Relaxed point defects in RbCuSe4 (P212121)

Each is one defect in a periodic cell, named by the atoms that it adds and removes. Nearby atoms may have rearranged, and its site needn't be the most stable one. Unless it was free, the lattice is the bulk crystal's, which may come from another functional.

Se in place of one Cu atom (Cu7Rb8Se33, charge +1), loosely relaxed in r2SCAN+rVV10:
48
Lattice="5.5046 -8.7575 0 -5.5046 -8.7575 0 0 0 -13.1983" pbc="T T T"
Se -2.335 -9.377 -12.48
Cu 0.111 -7.486 -12.441
Se 3.217 -9.505 -12.195
Se 0.778 -9.798 -12.15
Se -4.545 -10.025 -12.032
Se -3.139 -5.705 -12.023
Se 1.868 -6.025 -11.849
Se 0.176 -15.209 -11.655
Rb -1.283 -12.257 -10.988
Se -1.865 -7.508 -11.029
Rb -0.838 -3.741 -10.86
Se 3.225 -7.645 -10.725
Se 1.844 -11.983 -8.898
Rb -4.573 -8.457 -8.855
Rb 0.701 -8.512 -8.755
Se 1.799 -3.241 -8.753
Se -0.891 -14.27 -8.066
Se -2.029 -10.556 -7.855
Se 3.49 -10.517 -7.941
Se -0.918 -5.513 -7.915
Se 2.294 -5.309 -7.571
Se -3.265 -5.249 -7.593
Cu -0.178 -12.013 -7.484
Cu -0.208 -3.226 -7.395
Cu 2.537 -10.027 -5.785
Se 5.007 -7.992 -5.751
Cu -2.927 -9.992 -5.689
Se -0.512 -8.036 -5.641
Se 0.751 -11.511 -5.31
Se -3.674 -7.699 -5.344
Se 1.84 -7.74 -5.349
Se 0.739 -2.679 -5.24
Rb -1.771 -13.637 -4.453
Rb -1.757 -4.892 -4.466
Se 4.55 -9.967 -4.39
Se -0.884 -10.034 -4.319
Rb -3.849 -9.307 -2.302
Se 1.015 -5.599 -2.295
Rb 1.854 -9.23 -2.244
Se 0.893 -14.345 -2.069
Se -0.705 -7.071 -1.465
Se -1.711 -3.263 -1.351
Se -1.835 -12.043 -1.307
Cu -2.446 -5.538 -1.081
Se -0.622 -15.719 -0.873
Se 0.508 -12.181 -0.913
Se 0.603 -3.656 -0.867
Cu 2.975 -5.57 -0.753

Se in place of one Cu atom (Cu7Rb8Se33, charge -1), relaxed in r2SCAN+rVV10:
48
Lattice="5.5046 -8.7575 0 -5.5046 -8.7575 0 0 0 -13.1983" pbc="T T T"
Se -5.149 -8.546 -12.799
Se 3.516 -9.232 -12.357
Cu 0.021 -7.686 -12.428
Se 0.893 -9.914 -12.052
Se -1.978 -9.488 -11.864
Se 1.755 -6.029 -11.912
Se -3.424 -5.809 -11.909
Se -4.197 -10.446 -11.404
Rb -0.963 -12.822 -11.042
Rb -1.084 -3.751 -10.999
Se 3.265 -7.451 -10.781
Se -1.927 -7.279 -10.841
Rb -4.67 -8.192 -8.974
Se 1.834 -11.897 -8.851
Rb 0.692 -8.442 -8.857
Se 1.859 -3.197 -8.829
Se -2.018 -10.471 -7.893
Se 3.501 -10.427 -7.904
Se -0.883 -5.42 -7.877
Se -0.885 -14.199 -7.834
Cu -0.17 -11.906 -7.462
Se 2.27 -5.205 -7.468
Se -3.231 -5.146 -7.52
Cu -0.174 -3.137 -7.457
Se -0.484 -16.738 -5.718
Cu -2.919 -9.985 -5.735
Cu 2.589 -9.973 -5.72
Se -0.47 -7.974 -5.66
Se -3.646 -7.687 -5.376
Se 0.772 -11.44 -5.282
Se 1.867 -7.697 -5.286
Se 0.757 -2.677 -5.271
Rb -1.785 -13.607 -4.369
Rb -1.796 -4.856 -4.416
Se -0.882 -9.98 -4.337
Se 4.62 -9.951 -4.324
Se 0.888 -14.276 -2.295
Rb -3.568 -9.233 -2.33
Se 0.877 -5.595 -2.286
Rb 1.789 -9.172 -2.151
Se -0.869 -15.68 -1.492
Se -0.847 -7.034 -1.408
Se -1.819 -3.221 -1.377
Se -1.829 -11.974 -1.247
Se 0.52 -12.209 -0.893
Cu -2.576 -5.488 -0.913
Se 0.493 -3.628 -0.935
Cu 2.904 -5.459 -0.78

Se in place of one Cu atom (Cu7Rb8Se33, charge -3), relaxed in r2SCAN+rVV10:
48
Lattice="5.5046 -8.7575 0 -5.5046 -8.7575 0 0 0 -13.1983" pbc="T T T"
Cu 0.134 -7.596 -12.604
Se 0.863 -9.951 -12.276
Se 3.656 -9.3 -12.25
Se -4.841 -8.811 -12.311
Se 1.507 -14.384 -12.197
Se 1.843 -6.004 -12.079
Se -4.078 -10.932 -11.701
Se -1.589 -8.369 -11.205
Rb -1.288 -3.884 -11.161
Rb -1.081 -12.5 -11.141
Se 3.333 -7.405 -10.847
Se -2.852 -6.55 -10.372
Rb -4.832 -8.675 -8.92
Rb 0.786 -8.456 -8.886
Se 1.831 -3.314 -8.855
Se 1.829 -12.015 -8.788
Se -0.876 -14.285 -7.891
Se -2.043 -10.567 -7.87
Se 3.484 -10.53 -7.855
Se -0.913 -5.496 -7.727
Cu -0.204 -11.99 -7.451
Se 2.281 -5.331 -7.448
Cu -0.168 -3.215 -7.448
Se -3.26 -5.189 -7.34
Cu -2.877 -10.094 -5.66
Se -0.459 -8.054 -5.668
Se 5.052 -8.05 -5.731
Cu 2.607 -10.092 -5.645
Se -3.609 -7.788 -5.393
Se 0.757 -11.524 -5.267
Se 1.885 -7.808 -5.329
Se 0.769 -2.747 -5.255
Rb -1.756 -13.69 -4.421
Se -0.864 -10.049 -4.27
Se 4.653 -10.006 -4.285
Rb -1.805 -4.891 -4.33
Se 0.929 -14.255 -2.474
Se 0.906 -5.629 -2.531
Rb -3.641 -9.047 -2.152
Rb 1.944 -9.009 -2.12
Se -0.836 -15.629 -1.681
Se -1.784 -11.872 -1.464
Se -0.831 -6.964 -1.48
Se -1.698 -3.184 -1.356
Se 0.554 -12.007 -0.987
Cu 2.954 -5.365 -0.956
Cu -2.592 -5.441 -0.94
Se 0.665 -3.68 -0.899

Se in place of one Cu atom (Cu7Rb8Se33, charge -2, atomic moments summing to 0.7 μB), relaxed in r2SCAN+rVV10:
48
Lattice="5.5046 -8.7575 0 -5.5046 -8.7575 0 0 0 -13.1983" pbc="T T T"
Cu 0.227 -7.672 -12.593
Se 3.67 -9.21 -12.264
Se -4.802 -8.756 -12.32
Se 0.994 -9.911 -12.184
Se 1.578 -14.381 -12.146
Se 1.826 -5.975 -12.021
Se -4.109 -10.929 -11.79
Se -1.591 -8.503 -11.326
Rb -1.071 -12.477 -11.15
Rb -1.357 -3.687 -11.092
Se 3.39 -7.334 -10.836
Se -2.612 -6.583 -10.475
Rb -4.765 -8.598 -8.909
Rb 0.797 -8.437 -8.918
Se 1.804 -12.018 -8.769
Se 1.826 -3.331 -8.832
Se -0.887 -14.29 -7.889
Se -2.05 -10.574 -7.877
Se 3.476 -10.541 -7.863
Se -0.911 -5.504 -7.732
Se 2.272 -5.328 -7.459
Cu -0.213 -11.997 -7.443
Se -3.263 -5.232 -7.374
Cu -0.181 -3.217 -7.446
Cu -2.891 -10.082 -5.681
Cu 2.593 -10.101 -5.652
Se -0.469 -8.059 -5.684
Se 5.041 -8.053 -5.724
Se -3.621 -7.776 -5.367
Se 1.884 -7.812 -5.36
Se 0.743 -11.527 -5.258
Se 0.765 -2.743 -5.257
Rb -1.808 -13.701 -4.418
Se -0.871 -10.033 -4.287
Se 4.641 -10.014 -4.299
Rb -1.806 -4.867 -4.342
Se 0.86 -5.67 -2.489
Se 0.886 -14.239 -2.438
Rb -3.676 -9.118 -2.179
Rb 1.916 -9.056 -2.165
Se -0.838 -15.623 -1.578
Se -1.833 -11.918 -1.466
Se -0.864 -6.981 -1.424
Se -1.707 -3.165 -1.323
Se 0.505 -12.128 -1.086
Cu 2.89 -5.398 -0.953
Cu -2.591 -5.417 -0.936
Se 0.648 -3.665 -0.846
